Relaxed structures: amorphous Ta80Ni20

A learned potential made each cell by melting and quenching, and DFT then relaxed it at 0 K.

A cell of the glass, with its volume free (20 Ni and 80 Ta atoms), relaxed in r2SCAN:
100
Lattice="11.9228 0 0 0 11.9228 0 0 0 11.9228" pbc="T T T"
Ta 2.458 5.774 0.133
Ta 0.096 10.631 0.082
Ta 2.651 8.929 0.237
Ni 8.191 1.542 0.39
Ta 8.858 11.138 0.393
Ta 3.539 0.008 0.537
Ta 2.776 2.859 0.461
Ta 5.933 2.774 0.577
Ta 5.68 9.919 0.608
Ta 0.275 7.047 0.725
Ta 0.454 1.409 1.206
Ta 4.878 7.397 1.204
Ni 10.287 2.523 1.345
Ta 6.831 5.438 1.321
Ta 10.082 8.707 1.311
Ta 9.748 5.496 1.501
Ni 8.184 3.506 1.984
Ta 4.151 4.687 1.959
Ta 6.013 0.298 2.129
Ta 0.903 4.472 2.066
Ni 3.386 9.793 2.312
Ni 3.991 1.965 2.553
Ta 10.679 11.201 2.633
Ta 7.762 7.561 2.829
Ta 0.633 9.123 2.76
Ta 2.46 6.972 2.949
Ta 7.972 10.389 2.914
Ta 8.521 1.356 3.035
Ta 1.685 11.641 3.005
Ta 11.137 6.594 3.381
Ta 6.058 3.142 3.492
Ta 10.683 3.599 3.563
Ta 5.44 9.404 3.637
Ni 11.324 1.221 3.81
Ta 1.764 2.415 3.776
Ta 5.434 6.383 3.765
Ni 4.123 11.733 3.849
Ni 3.481 4.416 4.271
Ta 8.194 4.991 4.26
Ta 9.904 8.898 4.323
Ta 0.956 5.067 4.848
Ta 2.71 9.533 4.845
Ta 6.622 0.193 4.957
Ni 9.547 2.156 5.263
Ta 0.556 7.822 5.442
Ta 0.075 10.578 5.365
Ta 9.403 11.602 5.441
Ni 2.368 0.464 5.47
Ta 4.469 1.91 5.522
Ni 7.429 9.804 5.549
Ta 5.489 4.806 5.849
Ta 3.118 6.568 5.84
Ta 7.414 7.335 5.903
Ni 5.087 8.281 5.875
Ta 7.29 2.547 6.101
Ta 0.026 1.28 6.183
Ta 10.071 6.404 6.261
Ta 10.851 3.851 6.457
Ta 4.47 10.96 6.467
Ta 2.313 3.543 6.595
Ta 9.742 9.159 7.099
Ta 7.872 4.843 7.407
Ta 1.837 11.126 7.625
Ta 0.785 5.706 7.714
Ni 8.331 11.153 7.671
Ta 3.507 8.681 7.85
Ta 6.373 9.449 7.889
Ta 6.107 0.681 8.04
Ta 3.141 1.364 8.011
Ta 9.464 1.764 7.956
Ta 5.095 3.492 8.099
Ni 3.391 5.537 8.06
Ta 0.591 8.809 8.119
Ta 5.583 6.558 8.156
Ta 11.148 11.446 8.451
Ta 0.298 2.477 8.605
Ni 10.782 7.192 8.665
Ta 8.207 7.405 8.71
Ta 10.099 4.469 9.01
Ta 7.332 2.662 9.646
Ta 2.431 3.821 9.635
Ta 4.144 10.897 9.655
Ni 8.523 0.19 9.772
Ta 2.623 7.185 9.853
Ni 0.434 5.984 10.13
Ta 9.706 9.549 10.063
Ni 7.185 10.009 10.135
Ni 1.7 10.099 10.053
Ta 4.462 1.878 10.308
Ta 7.239 5.431 10.368
Ta 5.336 8.072 10.356
Ta 1.623 0.883 10.512
Ta 10.57 1.233 10.745
Ni 0.002 8.46 10.658
Ta 4.686 4.845 10.848
Ta 9.897 6.584 10.906
Ta 6.392 0.204 11.102
Ta 0.105 3.801 11.31
Ta 9.071 3.726 11.48
Ta 7.782 8.114 11.855

A cell of the glass, with its volume free (20 Ni and 80 Ta atoms), relaxed in r2SCAN:
100
Lattice="11.9196 0 0 0 11.9196 0 0 0 11.9196" pbc="T T T"
Ta 1.053 2.358 0.04
Ta 7.782 3.846 0.14
Ni 5.231 3.361 0.171
Ni 10.917 11.705 0.176
Ta 6.452 1.229 0.389
Ni 9.437 1.602 0.479
Ni 11.808 8.968 0.556
Ta 1.364 11.586 0.595
Ta 1.558 7.019 0.665
Ta 4.148 10.944 0.748
Ta 3.505 4.873 0.822
Ta 4.487 7.844 0.758
Ta 6.89 10.013 0.848
Ta 10.819 4.101 1.29
Ni 5.921 5.562 1.378
Ni 9.368 10.831 1.665
Ta 9.329 8.355 1.915
Ta 3.176 2.035 2.003
Ta 2.118 9.226 2.027
Ni 7.841 0.467 2.266
Ta 8.441 5.528 2.26
Ta 11.645 1.47 2.421
Ta 1.327 4.558 2.418
Ta 6.695 7.813 2.529
Ta 8.895 2.6 2.66
Ta 6.105 3.157 2.757
Ta 11.555 10.299 2.769
Ta 5.479 0.214 2.906
Ta 11.859 7.215 2.854
Ta 3.267 6.908 3.149
Ta 4.608 9.504 3.279
Ta 2.452 11.573 3.434
Ta 7.772 10.223 3.72
Ta 3.64 4.163 3.915
Ni 9.616 0.077 3.989
Ta 10.789 4.708 3.967
Ta 5.878 5.861 4.128
Ta 1.305 2.584 4.482
Ta 8.656 7.084 4.548
Ta 8.014 4.196 4.764
Ta 7.413 1.202 4.893
Ta 4.016 1.508 4.912
Ta 1.328 9.046 4.933
Ta 11.899 11.783 4.969
Ni 11.109 6.953 5.074
Ta 1.679 6.003 5.179
Ni 6.582 8.456 5.16
Ta 10.228 2.346 5.312
Ta 10.198 9.492 5.399
Ta 5.392 10.914 5.559
Ta 4.187 8.22 5.835
Ta 5.581 3.432 5.977
Ni 4.114 5.741 6.08
Ni 7.827 10.356 6.36
Ta 2.673 11.248 6.367
Ta 0.15 4.256 6.551
Ta 2.842 3.534 6.736
Ta 9.498 5.346 6.797
Ta 6.748 6.191 6.81
Ni 8.58 8.172 6.93
Ta 9.531 0.181 7.065
Ta 0.677 1.301 7.086
Ta 11.615 7.496 7.223
Ta 7.822 2.905 7.279
Ni 6.233 8.867 7.483
Ta 0.203 10.404 7.507
Ta 6.551 0.447 7.623
Ta 2.236 8.565 7.841
Ta 3.903 1.409 8.147
Ta 10.326 2.76 8.138
Ni 5.021 4.655 8.115
Ta 2.001 5.787 8.152
Ni 4.522 7.131 8.196
Ta 4.302 10.224 8.34
Ni 10.139 9.631 8.527
Ta 11.126 5.318 9.023
Ta 1.068 2.931 9.149
Ni 6.935 7.128 9.059
Ta 7.803 10.233 9.14
Ta 9.311 7.403 9.176
Ta 2.001 11.809 9.373
Ta 8.268 4.732 9.467
Ta 11.038 0.428 9.609
Ta 8.333 1.376 9.734
Ta 5.991 2.755 9.66
Ta 3.455 4.019 9.943
Ta 0.321 7.777 9.928
Ta 5.59 11.682 10.202
Ta 5.54 8.755 10.307
Ta 3.192 6.892 10.368
Ni 0.194 10.276 10.411
Ta 5.667 5.633 10.69
Ta 10.454 3.211 10.801
Ta 2.581 9.459 10.953
Ta 3.599 1.496 11.143
Ta 0.997 5 11.081
Ta 9.717 9.442 11.159
Ni 8.428 11.563 11.465
Ta 10.305 6.383 11.668
Ta 7.641 7.309 11.706

A cell of the glass, with its volume free (20 Ni and 80 Ta atoms), relaxed in r2SCAN:
100
Lattice="11.9222 0 0 0 11.9222 0 0 0 11.9222" pbc="T T T"
Ta 5.16 3.482 0.005
Ta 9.564 6.045 0.328
Ni 4.296 8.315 0.278
Ta 10.477 3.55 0.438
Ta 11.686 8.323 0.396
Ta 8.664 8.452 0.621
Ta 1.952 3.83 0.919
Ta 1.988 10.106 1.033
Ta 3.523 1.181 1.087
Ta 2.216 7.042 1.181
Ta 7.851 11.216 1.169
Ta 0.478 1.22 1.445
Ta 7.481 4.141 1.477
Ta 4.89 10.697 1.486
Ni 6.281 8.581 1.819
Ta 11.822 5.843 1.971
Ta 4.913 6.083 1.95
Ta 10.633 10.681 2.059
Ta 6.291 1.466 2.164
Ni 7.786 6.601 2.287
Ta 9.392 1.647 2.362
Ni 10.273 7.726 2.622
Ni 9.49 4.705 2.989
Ta 4.895 3.708 3.115
Ta 0.872 8.493 3.087
Ta 3.85 8.579 3.06
Ta 11.633 3.434 3.166
Ta 2.337 2.354 3.329
Ta 8.379 9.236 3.26
Ta 2.154 5.417 3.544
Ta 2.687 11.31 3.477
Ta 5.877 10.421 4.025
Ta 7.6 3.31 4.132
Ta 0.087 0.635 4.172
Ta 8.067 0.227 4.325
Ta 6.195 7.395 4.351
Ni 4.236 5.918 4.623
Ta 8.857 6.632 4.62
Ta 5.205 1.484 4.734
Ta 11.632 6.022 5.009
Ta 10.927 8.749 5.086
Ta 9.969 2.087 5.242
Ni 10.267 11.125 5.23
Ni 3.439 3.617 5.27
Ta 2.457 8.146 5.34
Ta 0.757 3.414 5.686
Ta 2.323 1.221 5.828
Ta 8.188 9.281 5.832
Ta 5.821 4.333 6.099
Ni 2.042 5.677 6.105
Ta 3.898 11.089 6.102
Ta 1.062 10.447 6.192
Ta 9.545 4.523 6.38
Ta 5.464 9 6.61
Ta 6.625 11.642 6.642
Ta 7.575 2.298 6.82
Ta 4.228 6.572 7.038
Ni 9.026 0.139 7.107
Ta 7.097 6.746 7.123
Ta 11.602 0.726 7.156
Ta 9.878 7.099 7.268
Ta 0.679 7.801 7.419
Ta 4.513 1.93 7.488
Ni 3.31 4.175 7.581
Ni 10.946 3.007 7.724
Ta 10.415 9.928 7.706
Ni 1.518 2.492 8.063
Ta 0.539 5.008 8.145
Ta 3.009 9.171 8.061
Ni 7.805 4.51 8.337
Ta 2.335 0.053 8.361
Ta 7.703 9.357 8.522
Ta 5.203 11.02 8.79
Ni 2.67 6.183 8.898
Ta 5.453 5.025 9.161
Ta 6.419 2.432 9.428
Ta 5.188 7.935 9.403
Ni 11.15 0.215 9.549
Ta 9.254 2.423 9.503
Ta 0.65 10.026 9.547
Ta 8.004 0.065 9.587
Ta 10.018 4.964 9.572
Ta 7.98 6.947 9.837
Ta 10.807 7.67 9.826
Ta 2.856 3.506 9.965
Ni 3.979 1.254 10.066
Ta 0.081 2.822 10.21
Ta 2.09 7.981 10.488
Ta 9.743 10.086 10.663
Ni 7.735 4.376 10.821
Ta 3.563 10.473 10.795
Ta 1.648 0.757 10.935
Ta 0.55 5.566 11.049
Ta 6.519 9.617 11.116
Ta 3.697 5.816 11.241
Ta 5.797 0.489 11.415
Ta 10.046 0.789 11.731
Ta 6.412 6.534 11.825
Ni 11.855 11.054 11.767
Ni 7.825 2.024 11.858

A cell of the glass, with its volume free (20 Ni and 80 Ta atoms), relaxed in r2SCAN:
100
Lattice="11.9162 0 0 0 11.9162 0 0 0 11.9162" pbc="T T T"
Ta 5.604 4.027 0.146
Ta 3.995 6.381 0.384
Ta 9.991 1.914 0.541
Ta 1.544 7.989 0.47
Ta 8.769 11.155 0.529
Ta 0.979 2.283 0.707
Ta 1.316 5.199 0.686
Ta 7.267 6.161 0.761
Ni 11.74 0.06 1.06
Ta 10.996 9.379 1.075
Ta 3.839 9.229 1.151
Ni 7.952 8.845 1.319
Ta 10.633 4.501 1.463
Ta 3.274 3.42 1.713
Ta 6.174 10.634 1.977
Ta 3.589 0.037 2.236
Ta 5.617 1.879 2.163
Ta 7.983 3.734 2.156
Ta 5.809 7.639 2.466
Ta 9.208 7.256 2.571
Ta 8.115 0.845 2.697
Ta 0.068 7.062 2.712
Ta 1.484 9.859 2.73
Ta 2.912 6.91 2.832
Ta 5.299 4.793 2.919
Ta 0.982 4.092 3.152
Ta 10.767 11.491 3.226
Ta 10.48 2.403 3.308
Ta 1.295 1.053 3.546
Ta 8.371 10.084 3.632
Ni 10.802 9.049 3.776
Ta 4.145 9.54 3.914
Ta 3.833 2.342 4.314
Ta 10.318 5.274 4.264
Ni 2.97 4.89 4.54
Ta 7.407 5.884 4.451
Ta 5.909 0.024 4.606
Ta 6.921 2.739 4.632
Ni 6.543 8.81 4.582
Ni 0.796 5.862 4.915
Ni 3.174 11.719 4.964
Ta 4.72 6.759 5.13
Ni 8.872 8.103 5.133
Ta 8.932 0.502 5.308
Ta 2.102 7.985 5.308
Ta 0.814 10.465 5.301
Ni 5.042 4.29 5.47
Ni 11.421 0.751 5.559
Ta 0.57 3.049 5.575
Ni 10.088 10.28 5.778
Ta 9.468 3.402 5.874
Ta 11.198 7.822 5.955
Ni 4.916 9.303 6.209
Ni 2.918 3.279 6.406
Ta 7.388 10.472 6.664
Ni 2.208 5.785 6.836
Ta 9.146 6.178 6.8
Ta 5.118 2.091 6.866
Ta 6.785 7.703 6.902
Ni 4.84 11.586 7.026
Ta 1.973 0.934 7.065
Ta 6.832 4.712 7.103
Ta 11.711 4.964 7.287
Ta 7.762 1.828 7.416
Ta 2.852 10.158 7.365
Ta 11.624 10.925 7.731
Ta 3.888 7.513 7.775
Ta 11.062 1.977 7.912
Ta 1.05 8.104 7.923
Ni 9.327 11.651 7.929
Ta 4.029 4.645 8.042
Ta 9.49 8.917 8.109
Ni 1.515 3.475 8.394
Ta 9.203 4.071 8.604
Ta 5.535 9.598 8.797
Ni 3.623 2.157 8.869
Ta 5.965 0.57 9.196
Ta 10.612 6.517 9.166
Ta 7.779 6.583 9.366
Ni 1.434 10.715 9.378
Ni 3.577 11.629 9.413
Ta 6.33 3.362 9.494
Ta 1.713 6.192 9.829
Ta 7.879 10.601 9.813
Ta 1.18 1.306 9.902
Ta 9.018 1.621 9.918
Ta 5.085 6.243 9.919
Ta 3.198 8.835 10.198
Ta 0.025 8.863 10.278
Ta 11.571 3.852 10.416
Ta 10.724 11.346 10.448
Ta 2.854 3.849 10.66
Ta 9.122 8.472 11.04
Ta 8.668 4.362 11.252
Ta 3.871 1.549 11.442
Ta 6.112 8.503 11.437
Ta 5.084 11.106 11.424
Ta 7.106 1.548 11.843
Ta 10.974 6.626 11.834
Ta 1.796 10.972 11.857

A cell of the glass, with its volume free (20 Ni and 80 Ta atoms), relaxed in r2SCAN:
100
Lattice="11.9174 0 0 0 11.9174 0 0 0 11.9174" pbc="T T T"
Ta 2.295 2.233 0.13
Ni 6.929 4.836 0.066
Ta 1.077 8.162 0.191
Ta 11.595 1.319 0.259
Ta 8.85 0.583 0.488
Ta 1.948 5.223 0.496
Ta 4.044 9.348 0.635
Ta 11.033 5.836 0.718
Ta 8.308 9.667 0.662
Ta 6.076 2.326 0.774
Ta 9.406 3.347 0.794
Ni 8.59 6.499 1.01
Ta 6.066 7.221 1.295
Ta 11.294 10.637 1.321
Ta 4.055 0.248 1.454
Ta 4.659 4.713 1.465
Ni 6.231 9.91 1.992
Ta 3.285 7.057 2.128
Ta 10.311 8.167 2.125
Ta 0.247 3.513 2.158
Ni 3.09 2.729 2.265
Ta 1.307 0.568 2.549
Ta 2.108 9.627 2.503
Ta 6.881 0.28 2.57
Ta 7.319 4.838 2.561
Ta 10.317 1.193 2.776
Ni 8.005 2.474 2.787
Ta 0.588 6.65 2.879
Ta 9.919 5.36 3.293
Ta 5.328 2.774 3.432
Ta 7.717 7.826 3.383
Ta 9.009 10.368 3.462
Ta 2.656 4.676 3.723
Ta 4.804 8.897 3.718
Ni 4.549 11.579 3.752
Ta 11.883 10.102 3.935
Ta 5.239 6.012 4.079
Ni 9.9 3.097 4.343
Ni 0.385 2.294 4.503
Ni 6.643 10.456 4.529
Ta 2.966 1.722 4.647
Ni 8.099 0.941 4.699
Ta 2.266 7.66 4.803
Ta 0.157 4.801 5.045
Ta 10.27 7.611 5.015
Ni 8 5.998 5.082
Ta 10.386 0.34 5.315
Ta 7.417 3.457 5.33
Ta 2.816 10.619 5.273
Ta 5.727 0.954 5.69
Ta 4.414 3.777 5.887
Ni 10.001 9.901 5.855
Ni 4.744 7.732 6.013
Ni 9.901 5.096 6.135
Ta 7.495 8.402 6.172
Ta 1.052 0.566 6.297
Ni 2.902 5.858 6.383
Ta 0.503 9.584 6.52
Ta 7.971 10.978 6.731
Ta 10.861 2.541 6.778
Ta 6.276 5.785 6.779
Ta 1.768 3.534 6.864
Ta 5.168 10.103 6.944
Ta 0.281 6.851 7.081
Ta 3.529 1.253 7.51
Ta 8.312 1.51 7.483
Ta 2.903 8.405 7.524
Ta 8.494 4.014 8.006
Ta 10.906 11.725 7.99
Ta 5.724 2.98 8.069
Ta 8.818 6.663 8.133
Ta 9.988 9.043 8.154
Ta 11.431 4.472 8.345
Ni 4.268 5.286 8.379
Ta 2.136 11.044 8.491
Ta 6.099 0.251 8.571
Ta 5.359 7.685 8.8
Ta 7.305 9.353 9.07
Ta 2.085 6.228 9.231
Ta 0.97 1.558 9.335
Ta 0.65 8.92 9.266
Ta 2.862 3.595 9.51
Ta 6.531 5.289 9.589
Ta 4.472 10.274 9.719
Ta 8.634 11.529 9.742
Ta 10.085 2.117 9.799
Ta 11.475 6.581 9.95
Ta 4.187 1.236 10.346
Ta 7.346 2.447 10.287
Ni 2.88 8.619 10.268
Ta 9.192 5.043 10.551
Ta 11.207 10.997 10.56
Ni 7.464 7.174 10.816
Ni 4.878 3.829 10.895
Ta 0.072 3.813 11.023
Ta 9.838 8.284 10.972
Ta 4.141 6.574 11.186
Ni 6.081 8.993 11.292
Ta 6.337 11.584 11.571
Ta 1.891 11.208 11.674

A cell of the glass, with its volume free (20 Ni and 80 Ta atoms), relaxed in r2SCAN:
100
Lattice="11.924 0 0 0 11.924 0 0 0 11.924" pbc="T T T"
Ta 8.396 6.757 0.02
Ta 11.44 7.415 0.111
Ta 4.601 10.068 0.106
Ni 9.101 11.205 0.122
Ni 3.854 5.865 0.244
Ta 8.134 1.6 0.344
Ni 7.81 4.101 0.274
Ta 10.566 4.829 0.337
Ta 5.201 3.352 0.916
Ni 11.29 10.295 0.92
Ni 6.205 5.766 0.966
Ta 11.456 1.036 1.06
Ta 2.318 2.108 1.101
Ta 1.601 5.773 1.364
Ta 2.002 10.741 1.425
Ta 4.55 0.628 1.507
Ni 0.286 3.536 1.636
Ta 6.895 11.013 1.735
Ta 6.161 8.235 1.779
Ta 9.227 9.035 1.79
Ta 3.316 8.107 2.019
Ni 10.062 6.491 2.201
Ni 6.769 1.717 2.298
Ta 9.438 3.194 2.3
Ta 0.42 8.308 2.544
Ni 6.981 4.137 2.646
Ta 9.256 0.034 2.705
Ta 4.49 5.503 2.813
Ta 7.706 6.566 3.135
Ta 4.544 10.287 3.169
Ta 11.69 10.902 3.421
Ta 2.405 0.68 3.537
Ta 2.212 3.871 3.458
Ta 11.789 2.063 3.628
Ta 11.625 5.259 3.591
Ta 4.728 2.747 3.853
Ta 2.115 6.737 4.112
Ta 7.356 9.499 4.078
Ta 5.929 0.183 4.391
Ta 7.734 2.344 4.435
Ta 9.962 7.907 4.43
Ta 2.263 9.715 4.374
Ta 4.918 7.651 4.628
Ta 9.204 4.846 4.741
Ni 9.921 1.211 4.944
Ta 6.388 4.864 5.115
Ni 1.401 5.004 5.737
Ta 0.572 0.159 5.837
Ta 2.29 2.616 5.844
Ta 0.188 8.933 5.81
Ta 9.833 10.556 5.75
Ta 3.875 5.003 5.909
Ta 3.526 0.305 6.07
Ta 11.343 3.273 6.123
Ta 7.819 6.94 6.079
Ta 7.698 0.288 6.401
Ta 4.596 9.82 6.407
Ta 11.461 6.257 6.496
Ta 5.69 2.49 6.662
Ni 8.659 2.997 6.661
Ta 2.612 7.501 6.757
Ta 7.286 9.39 6.772
Ni 2.018 10.05 7.004
Ta 10.151 0.924 7.456
Ni 9.406 5.349 7.566
Ta 9.996 8.352 7.604
Ta 5.362 7.137 7.67
Ta 7.056 4.666 7.867
Ta 5.508 0.203 8.164
Ta 1.33 4.571 8.257
Ta 0.688 1.649 8.359
Ta 3.385 2.321 8.38
Ta 11.732 10.641 8.358
Ni 2.488 11.841 8.438
Ni 4.504 4.507 8.465
Ta 10.488 3.417 8.794
Ta 8.628 10.718 8.804
Ta 0.664 7.921 8.9
Ta 8.053 1.853 9.011
Ta 3.141 9.372 9.148
Ta 7.838 7.362 9.167
Ta 5.847 9.691 9.194
Ta 3.173 6.444 9.389
Ta 10.585 6.172 9.686
Ta 5.758 2.632 10.017
Ni 8.477 4.711 9.989
Ta 10.467 0.542 10.276
Ta 5.927 5.265 10.434
Ta 10.106 9.048 10.429
Ta 3.837 0.604 10.665
Ni 1.049 5.714 10.683
Ta 6.584 0.012 10.806
Ta 1.218 0.184 10.838
Ta 3.189 3.893 10.817
Ni 0.535 9.795 10.826
Ta 0.512 3.033 10.873
Ta 5.166 7.666 10.958
Ni 9.772 2.878 11.119
Ta 7.475 9.335 11.413
Ta 2.193 8.21 11.506
